Relaxed structures from a DFT study of a free-standing (100) film of 6 cation layers cut from θ (C2/m) Al2O3; indexed on a 11.8 × 2.9 × 5.6 Å cell, 2×1 cell, with 2 × (O replaced by NH) on each face per 33 Å² cell

They can include metastable forms, forms that only their symmetry keeps from distorting, and reference structures, such as a clean host or a free molecule. Many lattices were held, and may come from another functional. Learned potentials proposed many of the starting structures, and made any amorphous part.

A film (24 Al, 4 H, 4 N and 32 O atoms), relaxed in r2SCAN+rVV10:
64
Lattice="5.8074 0 0 0 5.6099 0 0 0 31.7" pbc="T T F"
H 1.453 1.117 7.02
H 4.357 4.266 7.039
N 1.453 1.397 8.001
N 4.357 3.988 8.02
O 4.357 1.482 8.198
O 1.453 3.9 8.231
Al 0.001 2.688 8.404
Al 2.906 2.688 8.404
Al 1.454 5.458 9.056
Al 4.357 5.55 9.054
O 0.001 5.523 10.074
O 2.906 5.523 10.074
O 0.001 2.665 10.234
O 2.907 2.665 10.234
Al 1.454 2.701 11.217
Al 4.357 2.692 11.22
Al 0.001 5.424 11.936
Al 2.906 5.424 11.936
O 4.358 4.247 12.012
O 1.454 4.253 12.011
O 1.454 1.163 12.12
O 4.358 1.157 12.121
O 0.003 5.597 13.875
O 2.906 5.597 13.875
Al 1.454 1.328 14.049
O 0.002 2.511 13.999
O 2.907 2.511 13.999
Al 4.358 1.327 14.051
Al 0.003 4.067 14.807
Al 2.907 4.067 14.807
O 1.455 4.114 15.79
O 4.359 4.115 15.789
O 1.455 1.211 15.909
O 4.359 1.211 15.91
Al 0.003 1.258 16.892
Al 2.907 1.258 16.892
Al 1.455 3.996 17.65
Al 4.358 3.997 17.648
O 0.002 2.814 17.7
O 2.907 2.814 17.7
O 0.003 5.338 17.824
O 2.906 5.338 17.824
O 1.455 4.161 19.579
O 4.358 4.168 19.578
O 1.455 1.073 19.688
O 4.358 1.078 19.688
Al 0.002 5.511 19.764
Al 2.907 5.511 19.764
Al 1.455 2.624 20.483
Al 4.358 2.632 20.481
O 0.002 2.66 21.467
O 2.907 2.66 21.467
O 0.003 5.411 21.626
O 2.907 5.411 21.626
Al 4.359 5.383 22.646
Al 1.455 5.476 22.644
Al 0.003 2.635 23.297
Al 2.907 2.635 23.297
O 1.455 1.424 23.47
O 4.358 3.841 23.502
N 4.358 1.336 23.68
N 1.455 3.927 23.699
H 4.358 1.058 24.662
H 1.454 4.208 24.68

A film (24 Al, 4 H, 4 N and 32 O atoms), relaxed in r2SCAN+rVV10:
64
Lattice="5.8074 0 0 0 5.6099 0 0 0 31.6" pbc="T T F"
H 1.466 1.117 6.978
H 4.369 4.265 6.996
N 1.466 1.397 7.958
N 4.37 3.987 7.978
O 4.37 1.481 8.156
O 1.466 3.899 8.188
Al 0.014 2.687 8.361
Al 2.918 2.687 8.361
Al 1.466 5.457 9.013
Al 4.369 5.548 9.011
O 0.014 5.522 10.031
O 2.918 5.522 10.031
O 0.013 2.664 10.191
O 2.919 2.664 10.191
Al 1.466 2.7 11.174
Al 4.37 2.691 11.177
Al 0.013 5.422 11.893
Al 2.918 5.422 11.893
O 4.369 4.245 11.969
O 1.466 4.251 11.969
O 1.466 1.162 12.078
O 4.369 1.156 12.079
O 0.014 5.595 13.832
O 2.917 5.595 13.832
Al 1.465 1.327 14.007
Al 4.369 1.326 14.009
O 0.013 2.51 13.957
O 2.918 2.51 13.957
Al 0.014 4.066 14.765
Al 2.917 4.066 14.765
O 1.465 4.113 15.747
O 4.369 4.114 15.747
O 1.466 1.21 15.866
O 4.37 1.209 15.867
Al 0.015 1.257 16.848
Al 2.918 1.257 16.848
Al 1.465 3.995 17.606
Al 4.369 3.995 17.606
O 0.014 2.812 17.656
O 2.917 2.812 17.656
O 0.014 5.338 17.782
O 2.917 5.338 17.782
O 1.466 4.162 19.533
O 4.369 4.162 19.533
O 1.466 1.074 19.651
O 4.37 1.074 19.651
Al 0.014 5.509 19.721
Al 2.918 5.509 19.721
Al 1.466 2.628 20.442
Al 4.369 2.628 20.442
O 0.014 2.676 21.427
O 2.917 2.676 21.427
O 0.014 5.398 21.581
O 2.917 5.398 21.581
Al 1.465 5.409 22.6
Al 4.369 5.409 22.6
Al 0.014 2.586 23.253
Al 2.917 2.586 23.253
O 1.465 1.359 23.438
O 4.369 1.359 23.438
N 1.465 3.862 23.643
N 4.369 3.862 23.643
H 1.465 4.146 24.622
H 4.369 4.146 24.622

A film (24 Al, 4 H, 4 N and 32 O atoms), relaxed in r2SCAN+rVV10:
64
Lattice="5.8074 0 0 0 5.6099 0 0 0 31.6" pbc="T T F"
H 1.451 1.11 6.984
H 4.355 4.258 7.002
N 1.451 1.39 7.965
N 4.355 3.98 7.984
O 4.355 1.475 8.165
O 1.451 3.892 8.195
Al 2.903 2.681 8.368
Al 5.806 2.681 8.368
Al 1.451 5.45 9.02
Al 4.355 5.542 9.018
O 2.903 5.515 10.038
O 5.806 5.515 10.038
O 2.904 2.659 10.198
O 5.806 2.659 10.198
Al 1.451 2.694 11.181
Al 4.355 2.686 11.183
Al 2.903 5.417 11.899
Al 5.806 5.417 11.899
O 1.451 4.246 11.976
O 4.355 4.24 11.976
O 1.451 1.156 12.083
O 4.355 1.15 12.084
O 2.903 5.591 13.838
O 5.806 5.591 13.838
Al 1.451 1.322 14.012
Al 4.355 1.322 14.013
O 2.903 2.505 13.961
O 5.806 2.505 13.961
Al 2.903 4.061 14.768
Al 5.806 4.061 14.768
O 1.451 4.109 15.75
O 4.355 4.107 15.751
O 1.451 1.205 15.871
O 4.355 1.206 15.871
Al 2.903 1.252 16.853
Al 5.806 1.252 16.853
Al 1.451 3.993 17.607
Al 4.355 3.988 17.611
O 0.001 2.808 17.661
O 2.901 2.808 17.661
O 2.906 5.332 17.784
O 5.803 5.332 17.784
O 1.451 4.163 19.534
O 4.354 4.157 19.543
O 1.451 1.064 19.641
O 4.354 1.077 19.651
Al 2.907 5.506 19.723
Al 5.802 5.506 19.723
Al 1.451 2.622 20.419
Al 4.354 2.625 20.461
O 0.019 2.655 21.425
O 2.882 2.655 21.425
O 2.911 5.407 21.585
O 5.798 5.407 21.585
Al 1.451 5.425 22.586
Al 4.354 5.427 22.626
Al 2.924 2.631 23.252
Al 5.785 2.631 23.252
O 4.354 1.399 23.456
O 4.354 3.856 23.48
N 1.451 1.35 23.608
N 1.451 3.905 23.633
H 1.451 1.088 24.593
H 1.451 4.174 24.616
